Relaxed surfaces of Ni2Fe3Si3 (P63/mcm)

Miller indices refer to the conventional cell with roughly a = 6.7 Å, c = 4.8 Å. A slab's termination, or an adsorbate's site, needn't be the most stable one. Unless it was free, the lattice is the bulk crystal's, which may come from another functional.

A (10-12) slab (24 Fe, 16 Ni and 24 Si atoms), relaxed in RPBE:
64
Lattice="6.7347 0 0 0 12.6266 0 0 0 22.4837" pbc="T T F"
Si 2.02 1.957 7.107
Si 1.347 8.27 7.106
Ni 3.388 0.182 7.576
Ni 6.714 6.495 7.576
Si 6.077 4.239 7.775
Si 4.025 10.552 7.774
Fe 4.015 2.96 7.965
Fe 6.087 9.274 7.964
Ni 6.666 2.035 8.193
Fe 1.751 4.028 8.189
Ni 3.436 8.348 8.193
Fe 1.617 10.341 8.188
Si 1.3 0.012 8.58
Si 2.067 6.325 8.58
Fe 4.185 5.309 8.674
Fe 5.917 11.622 8.673
Si 4.747 1.022 9.228
Si 5.355 7.336 9.227
Fe 2.555 1.861 9.722
Fe 0.812 8.175 9.722
Ni 0.038 5.471 9.777
Ni 3.33 11.783 9.777
Si 0.651 3.198 10.149
Si 2.717 9.511 10.149
Fe 5.011 3.168 10.231
Fe 5.091 9.481 10.23
Ni 0.047 0.935 10.438
Ni 3.321 7.248 10.438
Fe 2.55 4.468 10.713
Fe 0.818 10.781 10.713
Si 4.721 5.366 11.023
Si 5.381 11.679 11.022
Si 2.014 0.116 11.46
Si 1.354 6.43 11.461
Fe 4.185 1.014 11.771
Fe 5.917 7.328 11.771
Ni 6.688 4.548 12.046
Ni 3.414 10.861 12.045
Fe 1.723 2.315 12.253
Si 6.084 2.284 12.334
Fe 1.644 8.628 12.253
Si 4.018 8.598 12.334
Ni 6.697 0.012 12.707
Ni 3.405 6.326 12.707
Fe 4.179 3.621 12.761
Fe 5.923 9.934 12.761
Si 1.988 4.46 13.256
Si 1.379 10.773 13.256
Fe 2.55 0.173 13.809
Fe 0.817 6.487 13.81
Si 5.435 5.47 13.904
Si 4.667 11.784 13.904
Fe 4.984 1.455 14.295
Ni 0.069 3.448 14.291
Fe 5.118 7.768 14.296
Ni 3.299 9.761 14.291
Fe 2.72 2.522 14.518
Fe 0.648 8.835 14.519
Si 0.658 1.243 14.709
Si 2.709 7.557 14.71
Ni 3.346 5.301 14.908
Ni 0.021 11.614 14.908
Si 4.714 3.526 15.377
Si 5.387 9.839 15.377

A (10-12) slab with H added as an adsorbate (24 Fe, 1 H, 16 Ni and 24 Si atoms, net moment 0.7 μB), relaxed in RPBE with the first 38 atoms held:
65
Lattice="6.7347 0 0 0 12.6266 0 0 0 22.4837" pbc="T T F"
Si 2.02 1.957 5.857
Si 1.347 8.27 5.856
Ni 3.388 0.182 6.326
Ni 6.714 6.495 6.326
Si 6.077 4.239 6.525
Si 4.025 10.552 6.524
Fe 4.015 2.96 6.715
Fe 6.087 9.274 6.714
Ni 6.666 2.035 6.943
Fe 1.751 4.028 6.939
Ni 3.436 8.348 6.943
Fe 1.617 10.341 6.938
Si 1.3 0.012 7.33
Si 2.067 6.325 7.33
Fe 4.185 5.309 7.424
Fe 5.917 11.622 7.423
Si 4.747 1.022 7.978
Si 5.355 7.336 7.977
Fe 2.555 1.861 8.472
Ni 0.038 5.471 8.527
Fe 0.812 8.175 8.472
Ni 3.33 11.783 8.527
Si 0.651 3.198 8.899
Si 2.717 9.511 8.899
Fe 5.011 3.168 8.981
Fe 5.091 9.481 8.98
Ni 0.047 0.935 9.188
Ni 3.321 7.248 9.188
Fe 2.55 4.468 9.463
Fe 0.818 10.781 9.463
Si 4.721 5.366 9.773
Si 5.381 11.679 9.772
Si 2.014 0.116 10.21
Si 1.354 6.43 10.211
Fe 4.185 1.014 10.521
Fe 5.917 7.328 10.521
Ni 6.688 4.548 10.796
Ni 3.414 10.861 10.795
Fe 1.723 2.313 11.016
Fe 1.645 8.633 11.001
Si 6.073 2.284 11.095
Si 4.018 8.597 11.087
Ni 6.705 0.022 11.454
Fe 4.17 3.619 11.509
Ni 3.396 6.326 11.454
Fe 5.937 9.927 11.496
Si 1.973 4.459 12.038
Si 1.385 10.783 12.016
Fe 2.586 0.146 12.593
Si 5.425 5.487 12.632
Fe 0.812 6.497 12.561
Si 4.705 11.757 12.598
Ni 0.029 3.462 13.044
Ni 3.303 9.774 13.044
Fe 4.974 1.415 13.063
Fe 5.112 7.776 13.051
Fe 2.655 2.602 13.329
Fe 0.646 8.846 13.266
Si 0.659 1.269 13.421
Si 2.704 7.573 13.458
Ni 3.34 5.328 13.663
Ni 0.026 11.631 13.659
H 3.422 1.112 13.797
Si 4.682 3.539 14.086
Si 5.394 9.851 14.128

A (10-12) slab with OH added as an adsorbate (24 Fe, 1 H, 16 Ni, 1 O and 24 Si atoms), relaxed in RPBE with the first 38 atoms held:
66
Lattice="6.7347 0 0 0 12.6266 0 0 0 22.4837" pbc="T T F"
Si 2.02 1.957 5.857
Si 1.347 8.27 5.856
Ni 3.388 0.182 6.326
Ni 6.714 6.495 6.326
Si 6.077 4.239 6.525
Si 4.025 10.552 6.524
Fe 4.015 2.96 6.715
Fe 6.087 9.274 6.714
Ni 6.666 2.035 6.943
Fe 1.751 4.028 6.939
Ni 3.436 8.348 6.943
Fe 1.617 10.341 6.938
Si 1.3 0.012 7.33
Si 2.067 6.325 7.33
Fe 4.185 5.309 7.424
Fe 5.917 11.622 7.423
Si 4.747 1.022 7.978
Si 5.355 7.336 7.977
Fe 2.555 1.861 8.472
Ni 0.038 5.471 8.527
Fe 0.812 8.175 8.472
Ni 3.33 11.783 8.527
Si 0.651 3.198 8.899
Si 2.717 9.511 8.899
Fe 5.011 3.168 8.981
Fe 5.091 9.481 8.98
Ni 0.047 0.935 9.188
Ni 3.321 7.248 9.188
Fe 2.55 4.468 9.463
Fe 0.818 10.781 9.463
Si 4.721 5.366 9.773
Si 5.381 11.679 9.772
Si 2.014 0.116 10.21
Si 1.354 6.43 10.211
Fe 4.185 1.014 10.521
Fe 5.917 7.328 10.521
Ni 6.688 4.548 10.796
Ni 3.414 10.861 10.795
Fe 1.72 2.312 11.004
Fe 1.644 8.619 11.007
Si 6.081 2.28 11.088
Si 4.015 8.597 11.078
Ni 6.695 0.005 11.449
Fe 4.176 3.621 11.516
Ni 3.406 6.329 11.46
Fe 5.932 9.919 11.487
Si 1.984 4.461 12.014
Si 1.387 10.761 11.997
Fe 2.547 0.158 12.566
Fe 0.82 6.495 12.565
Si 5.434 5.483 12.657
Si 4.665 11.753 12.712
Fe 4.988 1.438 13.05
Ni 0.068 3.436 13.038
Fe 5.144 7.806 13.034
Ni 3.33 9.765 13.025
Fe 2.718 2.506 13.267
Fe 0.603 8.859 13.3
Si 2.705 7.578 13.447
Si 0.642 1.21 13.459
Ni 0.006 11.535 13.639
Ni 3.345 5.308 13.66
Si 4.711 3.526 14.118
Si 5.349 9.789 14.352
O 5.038 9.84 16.001
H 4.178 9.487 16.28
